Relaxed structures from a DFT study of the reaction O-SiPh(OMe)2* + H2O → O-SiPh(OH)(OMe)* + MeOH (co-reactant's ligand exchange; following O-H* + SiPh(OMe)3 → O-SiPh(OMe)2* + MeOH; the grafted Si is bonded to one O of the surface) on α-cristobalite SiO2(101) with 4.9 single silanols per nm²

They can include metastable forms and reference structures, such as a clean host or a free molecule. Learned potentials proposed many of the starting structures, and made any amorphous part.

A slab (C8H28O67Si33), relaxed in r2SCAN+rVV10 with the first 40 atoms held:
136
Lattice="12.8567 0 0 -2.0524 12.6918 0 0 0 27.5" pbc="T T F"
H 7.08 2.814 6
H 3.353 5.987 6
H -0.375 9.16 6
H 8.755 12.333 6
H 1.73 0.184 6.474
H 10.859 3.357 6.474
H 7.132 6.53 6.474
H 3.405 9.703 6.474
O 5.86 1.102 7.332
O 2.133 4.275 7.332
O 11.262 7.448 7.332
O 7.535 10.621 7.332
Si 6.589 2.542 7.355
Si 2.862 5.715 7.355
Si -0.866 8.888 7.355
Si 8.264 12.061 7.355
Si 2.254 0.294 7.843
O 9.266 0.518 7.774
Si 11.383 3.467 7.843
O 5.539 3.691 7.774
Si 7.656 6.64 7.843
O 1.812 6.864 7.774
Si 3.929 9.813 7.843
O 10.942 10.037 7.774
O 0 2.816 7.898
O 9.129 5.989 7.898
O 5.402 9.162 7.898
O 1.675 12.335 7.898
Si 5.232 0.017 8.345
O 2.383 1.84 8.29
Si 1.505 3.19 8.345
O 11.512 5.013 8.29
Si 10.634 6.363 8.345
O 7.785 8.186 8.29
Si 6.907 9.536 8.345
O 4.058 11.358 8.29
O 7.806 2.577 8.414
O 4.078 5.75 8.414
O 0.351 8.923 8.414
O 9.48 12.096 8.414
Si 9.102 1.719 8.846
Si 10.777 11.237 8.845
O 10.411 2.667 8.867
Si 5.383 4.894 8.853
O 6.681 5.853 8.862
Si 1.65 8.065 8.853
O 2.952 9.021 8.864
O -0.777 12.193 8.867
O 5.238 0.645 9.84
O 1.479 3.776 9.849
O 10.689 7.035 9.806
O 6.961 10.186 9.817
O 8.861 1.147 10.333
O 10.56 10.633 10.325
O 5.242 4.327 10.359
O 1.469 7.483 10.35
O 9.407 5.252 11.206
O 5.528 8.489 11.197
Si 4.654 0.409 11.329
Si 10.075 6.724 11.257
Si 6.312 9.903 11.259
O 1.776 11.705 11.31
Si 0.949 3.603 11.364
O 0.2 2.177 11.541
O 8.964 7.843 11.614
O 5.289 11.092 11.621
O -0.071 4.802 11.718
Si 9.451 1.294 11.83
O 3.673 1.616 11.759
Si 11.095 10.775 11.841
O 10.92 0.624 11.879
Si 5.801 4.545 11.868
Si 1.996 7.689 11.868
O -0.282 10.147 11.983
O 7.284 3.946 12.07
O 3.468 7.057 12.066
O 2.134 9.258 12.238
O 9.626 2.84 12.265
O 5.888 6.112 12.253
Si 5.003 7.457 12.336
Si 1.23 10.591 12.342
O -1.637 12.325 12.279
O 5.855 0.379 12.412
Si 12.403 0.988 12.408
O 2.214 3.716 12.358
Si 8.84 4.248 12.351
O 11.241 6.831 12.364
O 7.48 9.887 12.378
Si 8.778 8.995 12.735
O 8.45 0.521 12.834
Si 3.484 2.829 12.822
Si -0.322 5.968 12.825
O 10.076 9.96 12.8
Si 5.126 12.214 12.779
O 4.805 3.759 12.859
O 0.971 6.949 12.872
O 9.066 4.948 13.807
O 5.151 8.166 13.799
O 1.339 11.18 13.83
O 12.367 1.461 13.97
H 9.979 4.951 14.136
H 6.046 8.192 14.163
O 8.455 8.316 14.182
H 4.742 10.578 14.246
O 4.988 11.509 14.232
O 3.123 2.335 14.315
O -0.718 5.376 14.267
H 8.767 7.413 14.313
H 12.231 0.77 14.633
H -0.099 4.734 14.719
H 3.61 1.61 14.766
H 0.284 2.762 14.942
H -1.145 10.064 14.942
H 1.666 3.342 15.145
H 1.922 8.681 15.184
O 0.737 3.509 15.373
Si 1.36 11.577 15.397
C -1.393 10.931 15.546
O 4.223 0.293 15.593
H 9.38 10.418 15.602
C 10.136 11.131 15.909
C -0.393 11.836 15.926
C 1.859 9.069 16.206
O 2.175 10.46 16.246
H 4.108 12.553 16.207
H 5.649 1.563 16.316
C 5.34 0.529 16.463
H 0.856 8.885 16.6
C 1.286 0.26 16.685
C 9.786 12.25 16.661
H 2.583 8.545 16.827
H 8.751 12.411 16.939
C -0.039 0.469 17.049
H 2.034 0.991 16.973
H 5.045 0.381 17.503
H 12.548 1.352 17.616

A slab (C8H28O67Si33), relaxed in r2SCAN+rVV10 with the first 40 atoms held:
136
Lattice="12.8567 0 0 -2.0524 12.6918 0 0 0 27.5" pbc="T T F"
H 7.08 2.814 6
H 3.353 5.987 6
H -0.375 9.16 6
H 8.755 12.333 6
H 1.73 0.184 6.474
H 10.859 3.357 6.474
H 7.132 6.53 6.474
H 3.405 9.703 6.474
O 5.86 1.102 7.332
O 2.133 4.275 7.332
O 11.262 7.448 7.332
O 7.535 10.621 7.332
Si 6.589 2.542 7.355
Si 2.862 5.715 7.355
Si -0.866 8.888 7.355
Si 8.264 12.061 7.355
Si 2.254 0.294 7.843
O 9.266 0.518 7.774
Si 11.383 3.467 7.843
O 5.539 3.691 7.774
Si 7.656 6.64 7.843
O 1.812 6.864 7.774
Si 3.929 9.813 7.843
O 10.942 10.037 7.774
O 0 2.816 7.898
O 9.129 5.989 7.898
O 5.402 9.162 7.898
O 1.675 12.335 7.898
Si 5.232 0.017 8.345
O 2.383 1.84 8.29
Si 1.505 3.19 8.345
O 11.512 5.013 8.29
Si 10.634 6.363 8.345
O 7.785 8.186 8.29
Si 6.907 9.536 8.345
O 4.058 11.358 8.29
O 7.806 2.577 8.414
O 4.078 5.75 8.414
O 0.351 8.923 8.414
O 9.48 12.096 8.414
Si 1.645 8.063 8.85
Si 10.776 11.24 8.841
Si 9.11 1.721 8.853
O 10.409 2.678 8.863
Si 5.377 4.891 8.858
O 6.68 5.847 8.863
O 2.953 9.015 8.867
O -0.772 12.188 8.867
O 5.261 0.624 9.847
O 1.539 3.854 9.807
O 10.687 7.012 9.818
O 6.921 10.135 9.849
O 1.388 7.493 10.337
O 10.527 10.662 10.326
O 8.963 1.152 10.358
O 5.199 4.309 10.355
O 0.201 2.099 11.214
O 9.259 5.309 11.2
Si 4.658 0.354 11.322
Si 0.916 3.551 11.255
Si 10.042 6.723 11.259
Si 6.324 9.892 11.33
O 1.85 11.611 11.293
O 5.541 8.483 11.367
O -0.155 4.7 11.628
O 9.016 7.913 11.624
O 3.623 1.533 11.705
O 5.333 11.107 11.709
Si 1.95 7.614 11.848
Si -1.747 10.825 11.819
Si 9.483 1.362 11.879
Si 5.702 4.499 11.887
O 3.421 6.973 11.912
O -0.286 10.15 11.9
O 10.96 0.749 12.112
O 7.189 3.895 12.086
O 9.59 2.926 12.27
O 2.105 3.611 12.34
Si 8.726 4.287 12.346
O 5.802 6.052 12.299
O 2.069 9.164 12.316
Si 1.221 10.536 12.321
O -1.585 12.372 12.253
O 5.829 0.356 12.441
Si 12.517 1.08 12.36
O 11.204 6.731 12.383
Si 4.906 7.399 12.403
O 7.526 9.909 12.423
O 8.447 0.589 12.841
Si 3.385 2.726 12.785
O 4.693 3.676 12.847
Si -0.353 5.844 12.757
O 0.941 6.81 12.832
Si 8.851 9.048 12.759
O 10.113 10.053 12.831
Si 5.141 12.265 12.828
O -0.094 1.756 13.821
O 8.92 5.012 13.799
O 1.23 11.196 13.794
O 4.79 7.95 13.895
H 0.83 1.784 14.121
O 2.936 2.137 14.222
H 9.818 4.976 14.157
O -0.716 5.15 14.186
H 8.664 7.384 14.245
O 8.678 8.35 14.225
H -0.356 4.271 14.348
O 5.087 11.657 14.331
H 5.447 8.464 14.431
H 3.464 1.423 14.645
H 4.307 11.19 14.683
H -1.222 11.273 14.806
H 2.648 8.479 15.127
H 6.226 10.282 15.067
H 7.261 9.124 15.166
Si 1.654 11.361 15.34
O 4.27 0.21 15.445
O 6.365 9.393 15.432
O 2.957 10.453 15.727
C -1.092 11.073 15.863
C 2.885 9.045 16.026
H 9.657 10.876 16.207
H 3.866 8.741 16.383
C 0.196 11.035 16.414
H 5.05 1.788 16.481
C 4.957 0.71 16.599
H 5.949 0.262 16.662
C 10.644 10.853 16.653
H 2.132 8.866 16.795
H 4.391 0.498 17.51
C 0.326 10.777 17.785
C 10.794 10.591 18.009
H 1.312 10.734 18.238
H 9.921 10.413 18.626
C -0.794 10.554 18.576
H -0.678 10.349 19.633

A slab (C8H28O67Si33), relaxed in r2SCAN+rVV10 with the first 40 atoms held:
136
Lattice="12.8567 0 0 -2.0524 12.6918 0 0 0 27.5" pbc="T T F"
H 7.08 2.814 6
H 3.353 5.987 6
H -0.375 9.16 6
H 8.755 12.333 6
H 1.73 0.184 6.474
H 10.859 3.357 6.474
H 7.132 6.53 6.474
H 3.405 9.703 6.474
O 5.86 1.102 7.332
O 2.133 4.275 7.332
O 11.262 7.448 7.332
O 7.535 10.621 7.332
Si 6.589 2.542 7.355
Si 2.862 5.715 7.355
Si -0.866 8.888 7.355
Si 8.264 12.061 7.355
Si 2.254 0.294 7.843
O 9.266 0.518 7.774
Si 11.383 3.467 7.843
O 5.539 3.691 7.774
Si 7.656 6.64 7.843
O 1.812 6.864 7.774
Si 3.929 9.813 7.843
O 10.942 10.037 7.774
O 0 2.816 7.898
O 9.129 5.989 7.898
O 5.402 9.162 7.898
O 1.675 12.335 7.898
Si 5.232 0.017 8.345
O 2.383 1.84 8.29
Si 1.505 3.19 8.345
O 11.512 5.013 8.29
Si 10.634 6.363 8.345
O 7.785 8.186 8.29
Si 6.907 9.536 8.345
O 4.058 11.358 8.29
O 7.806 2.577 8.414
O 4.078 5.75 8.414
O 0.351 8.923 8.414
O 9.48 12.096 8.414
Si 9.1 1.723 8.839
O 10.412 2.665 8.868
Si 5.383 4.892 8.851
O 6.681 5.851 8.863
Si 1.65 8.064 8.853
O 2.952 9.019 8.865
Si 10.775 11.237 8.852
O -0.775 12.19 8.867
O 5.266 0.649 9.836
O 1.509 3.788 9.843
O 10.701 7.012 9.816
O 6.939 10.171 9.829
O 8.825 1.164 10.324
O 5.24 4.299 10.346
O 1.465 7.479 10.35
O 10.541 10.67 10.346
O 9.43 5.195 11.197
O 5.578 8.432 11.232
O 1.84 11.619 11.214
Si 4.68 0.345 11.311
Si 0.976 3.529 11.344
Si 10.1 6.67 11.266
Si 6.335 9.861 11.29
O 0.26 2.076 11.418
O 8.996 7.785 11.642
O -0.071 4.692 11.736
O 5.304 11.023 11.708
O 10.919 0.609 11.789
Si 9.443 1.264 11.805
O 3.665 1.517 11.76
Si 5.803 4.483 11.855
Si 2 7.643 11.87
O -0.276 10.155 11.928
Si 11.092 10.772 11.864
O 7.294 3.888 12.04
O 3.479 7.024 12.041
O 9.642 2.796 12.313
Si 8.841 4.207 12.343
O 5.885 6.041 12.26
Si 5.016 7.399 12.35
O 2.102 9.205 12.288
Si 1.241 10.569 12.285
O 5.858 0.309 12.416
Si 12.387 0.977 12.354
O 2.222 3.621 12.364
O 11.266 6.737 12.378
O 7.531 9.845 12.379
O -1.661 12.309 12.367
O 8.475 0.481 12.821
Si 3.498 2.736 12.818
O 4.82 3.667 12.832
Si -0.296 5.872 12.831
Si 8.816 8.945 12.759
O 10.117 9.906 12.82
Si 5.141 12.181 12.834
O 0.995 6.854 12.859
O 1.323 11.276 13.726
O 9.039 4.927 13.797
O 5.124 8.056 13.831
O 12.249 1.538 13.888
H 11.419 1.994 14.064
H 9.95 4.969 14.128
O 8.503 8.249 14.199
H 6.008 8.258 14.16
O 3.162 2.246 14.318
O -0.678 5.275 14.278
H 8.681 7.302 14.253
O 5.069 11.608 14.336
H 4.368 11.012 14.643
H 3.628 1.49 14.736
H -0.053 4.641 14.729
H -0.556 9.441 14.942
H 0.418 2.623 15.016
H 2.345 8.467 14.967
H 1.754 3.289 15.206
Si 1.64 11.368 15.306
O 0.816 3.413 15.419
O 4.284 0.181 15.569
O 2.873 10.358 15.684
C -0.817 10.078 15.783
C 2.689 8.949 15.885
H 10.128 9.139 16.034
H 3.652 8.525 16.156
C 0.066 11.078 16.214
H 6.231 0.269 16.27
C 10.808 9.899 16.398
C 5.225 0.533 16.592
H 5.154 1.609 16.745
H 1.966 8.773 16.684
C -0.325 11.897 17.28
H 4.993 0.02 17.528
C 10.44 10.721 17.457
H 2.377 0.007 17.614
H 9.474 10.59 17.931
C -1.556 11.719 17.899
H -1.849 12.369 18.714

A slab (C8H28O67Si33), relaxed in r2SCAN+rVV10 with the first 40 atoms held:
136
Lattice="12.8567 0 0 -2.0524 12.6918 0 0 0 27.5" pbc="T T F"
H 7.08 2.814 6
H 3.353 5.987 6
H -0.375 9.16 6
H 8.755 12.333 6
H 1.73 0.184 6.474
H 10.859 3.357 6.474
H 7.132 6.53 6.474
H 3.405 9.703 6.474
O 5.86 1.102 7.332
O 2.133 4.275 7.332
O 11.262 7.448 7.332
O 7.535 10.621 7.332
Si 6.589 2.542 7.355
Si 2.862 5.715 7.355
Si -0.866 8.888 7.355
Si 8.264 12.061 7.355
Si 2.254 0.294 7.843
O 9.266 0.518 7.774
Si 11.383 3.467 7.843
O 5.539 3.691 7.774
Si 7.656 6.64 7.843
O 1.812 6.864 7.774
Si 3.929 9.813 7.843
O 10.942 10.037 7.774
O 0 2.816 7.898
O 9.129 5.989 7.898
O 5.402 9.162 7.898
O 1.675 12.335 7.898
Si 5.232 0.017 8.345
O 2.383 1.84 8.29
Si 1.505 3.19 8.345
O 11.512 5.013 8.29
Si 10.634 6.363 8.345
O 7.785 8.186 8.29
Si 6.907 9.536 8.345
O 4.058 11.358 8.29
O 7.806 2.577 8.414
O 4.078 5.75 8.414
O 0.351 8.923 8.414
O 9.48 12.096 8.414
Si 9.102 1.719 8.844
Si 5.382 4.892 8.849
Si 10.772 11.237 8.847
O 10.41 2.669 8.865
O 6.68 5.851 8.863
Si 1.651 8.066 8.852
O 2.952 9.023 8.864
O -0.775 12.187 8.867
O 5.264 0.642 9.84
O 1.512 3.782 9.847
O 10.695 7.022 9.815
O 6.933 10.184 9.822
O 8.859 1.137 10.324
O 5.227 4.298 10.343
O 10.52 10.649 10.328
O 1.484 7.49 10.355
O 9.367 5.263 11.202
O 5.55 8.491 11.249
Si 4.672 0.375 11.317
Si 0.957 3.557 11.344
Si 10.076 6.714 11.266
Si 6.322 9.914 11.288
O 1.803 11.667 11.264
O 0.229 2.122 11.465
O 9.001 7.858 11.64
O 3.671 1.577 11.731
O -0.067 4.751 11.706
O 5.303 11.092 11.691
O 10.929 0.607 11.848
Si 9.469 1.29 11.813
Si 5.796 4.511 11.845
Si 11.083 10.788 11.834
Si 2.005 7.68 11.877
O -0.295 10.14 11.894
O 7.272 3.895 12.041
O 3.48 7.065 12.092
O 9.651 2.845 12.219
O 5.89 6.076 12.213
Si 8.824 4.224 12.326
O 2.103 9.245 12.285
Si 1.199 10.583 12.294
O -1.63 12.327 12.297
O 5.837 0.345 12.435
Si 12.396 0.995 12.41
O 2.193 3.653 12.387
O 11.242 6.765 12.383
Si 5.028 7.432 12.36
O 7.517 9.907 12.376
O 8.457 0.554 12.826
Si 3.492 2.781 12.794
O 4.795 3.73 12.842
Si -0.303 5.919 12.807
Si 8.802 9.012 12.759
O 10.105 9.969 12.832
Si 5.143 12.238 12.832
O 0.981 6.905 12.86
O 9.022 4.902 13.798
O 1.203 11.246 13.766
O 12.238 1.454 13.94
O 5.195 8.052 13.852
H 6.098 8.231 14.146
H 9.922 4.862 14.152
O 8.447 8.331 14.197
O 3.167 2.241 14.292
O -0.657 5.299 14.26
H 8.767 7.434 14.338
O 5.085 11.645 14.328
H -0.044 2.099 14.392
H 4.392 11.036 14.622
H 3.636 1.459 14.669
H -0.042 4.651 14.651
H -1.23 11.478 14.821
H 2.403 8.488 14.855
H 1.803 2.933 15.028
O 0.913 3.257 15.308
Si 1.661 11.35 15.306
O 4.338 0.173 15.452
O 2.907 10.351 15.654
C 2.746 8.929 15.792
C -1.095 11.211 15.863
H 3.718 8.51 16.037
H 0.837 3.063 16.246
H 9.652 11.124 16.235
H 5.392 1.648 16.393
C 0.197 11.068 16.387
H 6.094 0.023 16.548
C 5.165 0.593 16.543
H 2.028 8.706 16.583
C 10.642 11.017 16.662
H 4.64 0.469 17.494
C 0.334 10.731 17.741
C 10.799 10.681 18.001
H 1.323 10.607 18.171
C -0.784 10.54 18.542
H 9.926 10.524 18.624
H -0.664 10.274 19.586

A slab (C8H26O66Si33), relaxed in r2SCAN+rVV10 with the first 40 atoms held:
133
Lattice="12.8567 0 0 -2.0524 12.6918 0 0 0 27.5" pbc="T T F"
H 7.08 2.814 6
H 3.353 5.987 6
H -0.375 9.16 6
H 8.755 12.333 6
H 1.73 0.184 6.474
H 10.859 3.357 6.474
H 7.132 6.53 6.474
H 3.405 9.703 6.474
O 5.86 1.102 7.332
O 2.133 4.275 7.332
O 11.262 7.448 7.332
O 7.535 10.621 7.332
Si 6.589 2.542 7.355
Si 2.862 5.715 7.355
Si -0.866 8.888 7.355
Si 8.264 12.061 7.355
Si 2.254 0.294 7.843
O 9.266 0.518 7.774
Si 11.383 3.467 7.843
O 5.539 3.691 7.774
Si 7.656 6.64 7.843
O 1.812 6.864 7.774
Si 3.929 9.813 7.843
O 10.942 10.037 7.774
O 0 2.816 7.898
O 9.129 5.989 7.898
O 5.402 9.162 7.898
O 1.675 12.335 7.898
Si 5.232 0.017 8.345
O 2.383 1.84 8.29
Si 1.505 3.19 8.345
O 11.512 5.013 8.29
Si 10.634 6.363 8.345
O 7.785 8.186 8.29
Si 6.907 9.536 8.345
O 4.058 11.358 8.29
O 7.806 2.577 8.414
O 4.078 5.75 8.414
O 0.351 8.923 8.414
O 9.48 12.096 8.414
Si 10.773 11.239 8.844
Si 9.109 1.721 8.851
O 10.408 2.679 8.862
Si 5.377 4.89 8.853
O 6.679 5.847 8.864
Si 1.65 8.065 8.853
O 2.952 9.021 8.865
O -0.773 12.185 8.867
O 5.252 0.627 9.845
O 1.534 3.842 9.815
O 10.676 7.013 9.819
O 6.914 10.171 9.83
O 5.193 4.297 10.345
O 10.504 10.662 10.327
O 8.956 1.149 10.352
O 1.461 7.49 10.353
O 0.167 2.113 11.235
O 9.228 5.326 11.201
Si 4.627 0.377 11.314
Si 0.898 3.558 11.264
Si 10.013 6.74 11.257
O 5.493 8.513 11.276
Si 6.279 9.931 11.293
O 1.772 11.656 11.279
O -0.156 4.73 11.618
O 8.988 7.932 11.612
O 3.614 1.582 11.679
O 5.282 11.136 11.674
Si 11.054 10.823 11.834
Si 9.452 1.367 11.88
Si 5.693 4.506 11.873
Si 1.943 7.663 11.889
O -0.339 10.152 11.925
O 10.925 0.754 12.129
O 7.172 3.9 12.099
O 3.42 7.064 12.119
O 5.808 6.075 12.23
O 9.575 2.936 12.252
Si 8.713 4.294 12.346
O 2.034 9.223 12.315
Si 1.163 10.581 12.319
O -1.632 12.371 12.26
O 5.782 0.361 12.443
Si 12.482 1.085 12.374
O 2.076 3.618 12.363
O 11.172 6.742 12.386
Si 4.967 7.444 12.378
O 7.466 9.927 12.393
O 8.394 0.617 12.827
Si 3.375 2.746 12.786
O 4.666 3.724 12.846
Si -0.374 5.868 12.75
O 0.906 6.855 12.835
Si 8.771 9.055 12.758
O 10.052 10.044 12.839
Si 5.102 12.271 12.829
O -0.123 1.761 13.836
O 8.918 5.006 13.804
O 1.174 11.241 13.789
O 5.135 8.06 13.87
H 0.799 1.772 14.139
O 2.962 2.134 14.224
H 9.816 4.957 14.158
O -0.726 5.165 14.178
H 6.031 8.277 14.157
O 8.463 8.34 14.189
H -0.359 4.289 14.338
H 8.707 7.41 14.27
O 5.064 11.666 14.317
H 3.488 1.422 14.646
H 4.365 11.073 14.635
H -1.173 10.659 14.783
H 2.709 8.427 14.918
Si 1.645 11.32 15.33
O 4.252 0.161 15.501
O 2.943 10.369 15.631
C 2.844 8.955 15.862
C -1.034 10.609 15.856
H 9.79 10.02 16.2
H 5.487 1.595 16.271
H 3.776 8.627 16.315
C 0.219 10.892 16.413
H 2.009 8.737 16.531
C 5.08 0.63 16.57
C 10.746 10.252 16.657
H 3.85 12.628 16.744
H 4.489 0.753 17.48
C 0.361 10.81 17.805
C 10.906 10.182 18.035
H 1.325 11.009 18.266
C -0.715 10.464 18.61
H 10.068 9.904 18.664
H -0.591 10.406 19.685

A slab (C8H26O66Si33), relaxed in r2SCAN+rVV10 with the first 40 atoms held:
133
Lattice="12.8567 0 0 -2.0524 12.6918 0 0 0 27.5" pbc="T T F"
H 7.08 2.814 6
H 3.353 5.987 6
H -0.375 9.16 6
H 8.755 12.333 6
H 1.73 0.184 6.474
H 10.859 3.357 6.474
H 7.132 6.53 6.474
H 3.405 9.703 6.474
O 5.86 1.102 7.332
O 2.133 4.275 7.332
O 11.262 7.448 7.332
O 7.535 10.621 7.332
Si 6.589 2.542 7.355
Si 2.862 5.715 7.355
Si -0.866 8.888 7.355
Si 8.264 12.061 7.355
Si 2.254 0.294 7.843
O 9.266 0.518 7.774
Si 11.383 3.467 7.843
O 5.539 3.691 7.774
Si 7.656 6.64 7.843
O 1.812 6.864 7.774
Si 3.929 9.813 7.843
O 10.942 10.037 7.774
O 0 2.816 7.898
O 9.129 5.989 7.898
O 5.402 9.162 7.898
O 1.675 12.335 7.898
Si 5.232 0.017 8.345
O 2.383 1.84 8.29
Si 1.505 3.19 8.345
O 11.512 5.013 8.29
Si 10.634 6.363 8.345
O 7.785 8.186 8.29
Si 6.907 9.536 8.345
O 4.058 11.358 8.29
O 7.806 2.577 8.414
O 4.078 5.75 8.414
O 0.351 8.923 8.414
O 9.48 12.096 8.414
Si 10.776 11.239 8.842
Si 9.107 1.719 8.852
O 10.408 2.675 8.863
Si 5.377 4.893 8.856
O 6.681 5.847 8.864
Si 1.647 8.065 8.85
O 2.952 9.018 8.867
O -0.772 12.188 8.867
O 5.263 0.638 9.835
O 1.558 3.827 9.827
O 10.651 7.003 9.826
O 6.943 10.154 9.834
O 8.935 1.135 10.348
O 1.422 7.492 10.344
O 10.529 10.661 10.326
O 5.185 4.339 10.361
O 0.146 2.114 11.211
Si 4.647 0.375 11.3
Si 0.911 3.54 11.271
O 9.249 5.326 11.267
Si 10.024 6.746 11.289
O 5.507 8.507 11.297
Si 6.323 9.908 11.3
O 1.838 11.633 11.285
O -0.125 4.723 11.627
O 5.322 11.123 11.649
O 3.612 1.559 11.661
O 9.012 7.942 11.669
Si 11.097 10.833 11.825
Si 9.45 1.344 11.87
Si 5.692 4.516 11.892
Si 1.953 7.639 11.864
O -0.292 10.167 11.911
O 3.429 7.015 12.002
O 10.925 0.719 12.086
O 7.165 3.891 12.077
O 9.564 2.908 12.244
O -1.594 12.391 12.233
Si 12.473 1.076 12.34
O 5.795 6.07 12.328
O 2.073 9.194 12.311
Si 1.215 10.56 12.319
O 5.82 0.406 12.411
O 2.061 3.539 12.409
Si 8.704 4.27 12.374
O 11.216 6.747 12.381
Si 4.944 7.44 12.383
O 7.491 9.908 12.414
O 8.419 0.57 12.841
Si 3.395 2.705 12.789
O 4.663 3.705 12.842
Si -0.347 5.86 12.759
O 0.941 6.84 12.842
Si 8.828 9.083 12.812
O 10.096 10.086 12.839
Si 5.103 12.255 12.784
O -0.178 1.748 13.814
O 1.242 11.216 13.791
O 8.831 4.902 13.863
O 5.091 8.043 13.884
H 4.92 8.979 14.044
H 0.719 1.716 14.173
O 3.074 2.04 14.236
H 9.719 5.077 14.196
O -0.681 5.162 14.19
O 4.895 11.504 14.206
H -0.396 4.249 14.307
O 8.723 8.463 14.298
H 8.02 7.831 14.47
H 3.674 1.365 14.591
H -1.183 11.963 14.659
H 4.18 11.847 14.762
H 1.21 8.486 15.155
Si 1.574 11.223 15.371
H 2.889 8.004 15.458
O 2.53 12.568 15.544
C -1.181 11.726 15.717
C 2.069 8.625 15.817
O 2.515 9.986 15.837
H 9.579 12.116 15.935
C 0.01 11.323 16.334
C 10.49 11.809 16.434
H 5.58 1.231 16.711
C 4.955 0.351 16.848
H 1.79 8.316 16.825
H 4.067 0.622 17.422
H 3.467 12.277 17.384
C -0.023 10.999 17.697
C 10.479 11.49 17.787
H 0.882 10.668 18.196
H 9.555 11.55 18.349
C -1.206 11.085 18.418
H -1.219 10.829 19.471

A slab (C7H24O66Si33), relaxed in r2SCAN+rVV10 with the first 40 atoms held:
130
Lattice="12.8567 0 0 -2.0524 12.6918 0 0 0 27.5" pbc="T T F"
H 7.08 2.814 6
H 3.353 5.987 6
H -0.375 9.16 6
H 8.755 12.333 6
H 1.73 0.184 6.474
H 10.859 3.357 6.474
H 7.132 6.53 6.474
H 3.405 9.703 6.474
O 5.86 1.102 7.332
O 2.133 4.275 7.332
O 11.262 7.448 7.332
O 7.535 10.621 7.332
Si 6.589 2.542 7.355
Si 2.862 5.715 7.355
Si -0.866 8.888 7.355
Si 8.264 12.061 7.355
Si 2.254 0.294 7.843
O 9.266 0.518 7.774
Si 11.383 3.467 7.843
O 5.539 3.691 7.774
Si 7.656 6.64 7.843
O 1.812 6.864 7.774
Si 3.929 9.813 7.843
O 10.942 10.037 7.774
O 0 2.816 7.898
O 9.129 5.989 7.898
O 5.402 9.162 7.898
O 1.675 12.335 7.898
Si 5.232 0.017 8.345
O 2.383 1.84 8.29
Si 1.505 3.19 8.345
O 11.512 5.013 8.29
Si 10.634 6.363 8.345
O 7.785 8.186 8.29
Si 6.907 9.536 8.345
O 4.058 11.358 8.29
O 7.806 2.577 8.414
O 4.078 5.75 8.414
O 0.351 8.923 8.414
O 9.48 12.096 8.414
Si 10.774 11.238 8.847
Si 9.108 1.72 8.851
O 10.408 2.677 8.863
Si 5.378 4.892 8.853
O 6.679 5.849 8.863
Si 1.65 8.064 8.852
O 2.952 9.02 8.865
O -0.774 12.186 8.867
O 5.254 0.653 9.831
O 1.536 3.821 9.827
O 10.679 7.01 9.82
O 6.907 10.174 9.831
O 5.198 4.31 10.349
O 1.46 7.479 10.347
O 10.513 10.658 10.329
O 8.943 1.145 10.351
O 9.255 5.303 11.203
O 1.79 11.652 11.228
Si 4.619 0.384 11.29
O 0.154 2.108 11.259
Si 0.906 3.542 11.282
Si 10.024 6.726 11.26
O 5.524 8.481 11.271
Si 6.294 9.904 11.298
O -0.133 4.73 11.632
O 8.988 7.908 11.619
O 3.602 1.574 11.679
O 5.271 11.082 11.713
Si 11.072 10.811 11.837
Si 9.453 1.348 11.876
Si 5.705 4.5 11.877
Si 1.957 7.664 11.876
O -0.315 10.15 11.915
O 10.92 0.721 12.107
O 7.185 3.893 12.086
O 3.431 7.053 12.097
O 9.578 2.911 12.265
Si 8.726 4.278 12.348
O 5.818 6.062 12.268
O 2.064 9.228 12.275
Si 1.192 10.587 12.289
O -1.627 12.359 12.264
O 5.793 0.378 12.402
Si 12.472 1.062 12.383
O 2.075 3.586 12.393
O 11.186 6.739 12.386
Si 4.972 7.431 12.382
O 7.488 9.922 12.388
O 8.396 0.587 12.826
Si 3.389 2.731 12.803
O 4.68 3.708 12.838
Si -0.356 5.874 12.757
O 0.918 6.871 12.834
Si 8.786 9.039 12.76
O 10.076 10.014 12.836
Si 5.09 12.266 12.803
O 1.237 11.264 13.74
O 8.925 4.99 13.804
O -0.171 1.722 13.855
O 5.117 8.084 13.864
H 0.708 1.625 14.245
H 9.817 4.929 14.173
O -0.704 5.188 14.192
H 6.013 8.197 14.204
O 8.462 8.334 14.191
O 3.04 2.117 14.254
H 8.729 7.414 14.294
O 4.936 11.725 14.327
H -0.3 4.335 14.385
H 4.464 10.904 14.529
H 3.675 1.527 14.706
H -1 10.383 14.877
H 1.552 8.682 15.023
H 5.523 0.097 15.219
Si 1.691 11.473 15.285
O 4.585 0.177 15.458
H 3.196 8.285 15.549
O 2.75 10.283 15.662
C 2.332 8.914 15.754
C -1.022 10.952 15.801
H 9.749 10.564 16.113
C 0.141 11.581 16.267
C 10.637 11.054 16.495
H 1.952 8.711 16.756
C 0.068 12.316 17.457
C 10.584 11.794 17.671
H 3.004 0.131 17.832
H 9.648 11.885 18.211
C -1.13 12.423 18.152
H 0.878 0.312 19.066
